Relaxed point defects in AcAsBa4S4 (I4/m)

Each is one defect in a periodic cell, named by the atoms that it adds and removes. Nearby atoms may have rearranged, and its site needn't be the most stable one. Unless it was free, the lattice is the bulk crystal's, which may come from another functional.

One S vacancy (Ac6As6Ba24S23, net moment 1 μB), relaxed in r2SCAN+rVV10:
59
Lattice="0 -10.1332 0 10.1332 -10.1332 0 0 -20.2665 19.1434" pbc="T T T"
Ba 8.11 -16.194 0
S 9.177 -13.047 0
Ba 6.171 -12.194 0
Ac 9.985 -10.074 0
S 7.161 -9.155 0
Ba 4.058 -8.074 0
S 0.965 -7.213 0
As 5.037 -5.061 0
Ba 1.968 -4.152 0
As 0.021 -10.138 3.145
Ba 7.07 -19.255 3.219
S 7.993 -16.175 3.182
Ac 5.068 -15.2 3.211
S 2.142 -14.206 3.17
Ba 9.136 -13.195 3.208
S 6.038 -12.265 3.171
S 4.085 -8.009 3.174
Ba 1.002 -7.072 3.208
Ba 3.068 -11.141 3.273
S 9.161 -23.188 6.378
Ba 6.081 -22.276 6.391
Ac 10.13 -20.263 6.395
S 7.212 -19.291 6.379
Ba 4.065 -18.254 6.392
S 0.977 -17.343 6.378
Ba 8.128 -16.201 6.387
As 5.066 -15.198 6.372
Ba 2.005 -14.204 6.39
S 2.928 -11.11 6.374
S 7.994 -26.308 9.572
Ac 5.07 -25.333 9.572
Ba 9.132 -23.328 9.572
S 6.046 -22.406 9.572
Ba 3.065 -21.271 9.572
As 0.006 -20.267 9.572
Ba 7.076 -19.26 9.572
S 4.092 -18.127 9.572
Ba 1.005 -17.205 9.572
S 2.143 -14.221 9.572
Ac 10.13 -30.397 12.748
S 7.212 -29.424 12.764
Ba 8.128 -26.335 12.756
As 5.066 -25.331 12.771
Ba 2.005 -24.337 12.753
S 9.161 -23.188 12.765
Ba 6.081 -22.276 12.752
S 2.928 -21.243 12.769
Ba 4.065 -18.254 12.752
S 0.977 -17.343 12.765
Ba 9.136 -33.461 15.935
Ba 7.07 -29.388 15.924
Ba 1.002 -27.339 15.935
Ac 5.068 -25.333 15.932
Ba 3.068 -21.274 15.871
S 6.038 -32.532 15.972
S 4.085 -28.275 15.97
S 7.993 -26.309 15.962
S 2.142 -24.339 15.974
As 0.021 -20.271 15.998
